Relaxed surfaces of Li2GeV2O8 (P-4)

Miller indices refer to the conventional cell with roughly a = 4.8 Å, c = 7.8 Å. A slab's termination, or an adsorbate's site, needn't be the most stable one. Unless it was free, the lattice is the bulk crystal's, which may come from another functional.

A (001) slab (4 Ge, 8 Li, 32 O and 8 V atoms), relaxed in r2SCAN with the first 24 atoms held:
52
Lattice="6.682 0 0 0 6.682 0 0 0 30.6971" pbc="T T F"
O 5.245 0.245 12.293
O 4.779 3.096 12.293
O 1.904 3.586 12.293
O 1.437 6.437 12.293
V 5.012 1.671 13.338
V 1.671 5.012 13.338
O 3.676 1.581 14.306
O 6.347 1.76 14.306
O 0.335 4.922 14.306
O 3.006 5.101 14.306
Li 0 0 15.349
Li 3.341 0 15.349
Li 0 3.341 15.349
Li 3.341 3.341 15.349
O 1.76 0.335 16.391
O 1.581 3.006 16.391
O 5.101 3.676 16.391
O 4.922 6.347 16.391
V 1.671 1.671 17.359
V 5.012 5.012 17.359
O 0.245 1.437 18.404
O 3.096 1.904 18.404
O 3.586 4.779 18.404
O 6.437 5.245 18.404
O 1.853 0.294 8.429
O 1.504 3.031 8.427
O 5.194 3.635 8.429
O 4.845 6.372 8.427
Li 5.031 1.663 8.859
Li 1.69 5.004 8.859
V 1.675 1.663 9.299
V 5.016 5.004 9.299
O 0.161 1.426 10.306
O 3.179 1.9 10.318
O 3.502 4.767 10.306
O 6.52 5.241 10.318
Ge 3.34 3.338 11.312
Ge -0.001 6.679 11.312
Ge 6.681 0 19.385
Ge 3.34 3.341 19.385
O 5.247 0.161 20.384
O 4.773 3.18 20.387
O 1.906 3.502 20.384
O 1.432 6.521 20.387
V 5.009 1.669 21.398
V 1.668 5.01 21.398
Li 1.668 1.667 21.837
Li 5.009 5.008 21.837
O 3.64 1.494 22.268
O 6.378 1.843 22.269
O 0.299 4.835 22.268
O 3.037 5.184 22.269

A (001) slab (2 Ge, 4 Li, 16 O and 4 V atoms), relaxed in r2SCAN with the first 10 atoms held:
26
Lattice="4.7249 0 0 0 4.7249 0 0 0 29.6545" pbc="T T F"
O 1.189 0.844 12.293
O 3.535 3.881 12.293
V 2.362 0 13.338
O 3.244 1.008 14.306
O 1.481 3.717 14.306
Li 0 0 15.349
Li 2.362 2.362 15.349
O 1.008 1.481 16.391
O 3.717 3.244 16.391
V 0 2.362 17.359
Li 2.362 2.362 7.504
O 0.985 1.444 8.109
O 3.74 3.281 8.109
Li 0 0 8.603
V 0 2.362 9.178
O 3.942 1.088 10.16
O 0.783 3.637 10.16
Ge 0 0 11.357
O 3.901 1.181 18.368
O 0.824 3.544 18.368
Ge 0 0 19.416
O 1.187 0.822 20.364
O 3.538 3.903 20.364
V 2.362 0 21.477
O 3.09 1.078 22.456
O 1.635 3.646 22.456

A (112) slab (4 Ge, 8 Li, 32 O and 8 V atoms), relaxed in r2SCAN with the first 18 atoms held:
52
Lattice="6.682 0 0 0 10.4762 0 0 0 24.8822" pbc="T T F"
V 1.671 1.469 10.699
Li 0 4.083 10.695
Li 3.341 4.083 10.695
V 1.671 6.697 10.691
Ge 0 9.321 10.695
O 1.76 1.363 12.346
O 6.437 9.158 12.426
O 1.904 6.593 12.456
O 6.347 3.878 12.578
O 3.676 3.763 12.716
O 4.779 6.281 12.833
O 3.586 8.861 12.785
O 4.922 0.936 12.861
Li 0 1.952 13.268
Li 3.341 1.952 13.268
V 5.012 4.566 13.264
Ge 3.341 7.19 13.268
V 5.012 9.815 13.273
O 3.928 2.68 7.345
O 6.668 3.753 7.386
O 6.235 8.181 7.509
O 3.561 8.385 7.799
V 5.157 3.902 7.882
O 4.775 5.519 7.866
O 5.192 0.338 8.028
Li 6.375 6.447 8.217
Li 3.34 6.597 8.157
V 5.01 9.025 8.191
Ge 4.29 1.629 8.734
O 5.029 3.09 9.592
O 3.159 0.935 9.871
O 2.976 5.989 9.968
O 5.224 8.737 9.965
O 0.26 0.513 10.216
O 0.31 5.903 10.165
O 1.566 3.081 10.338
O 1.447 8.403 10.271
O 5.172 9.7 14.913
O 3.115 6.869 14.96
O 0.265 1.683 15.053
O 2.992 1.85 15.128
O 5.32 4.494 15.068
O 1.725 9.22 15.639
Ge 0.091 5.018 15.813
Li 0.139 10.364 15.766
O 0.311 6.686 15.924
Li 3.162 0.078 16.002
V 1.58 2.15 15.991
V 1.932 7.633 16.082
O 1.246 3.984 16.452
O 1.636 1.076 17.219
O 2.53 7.556 17.549
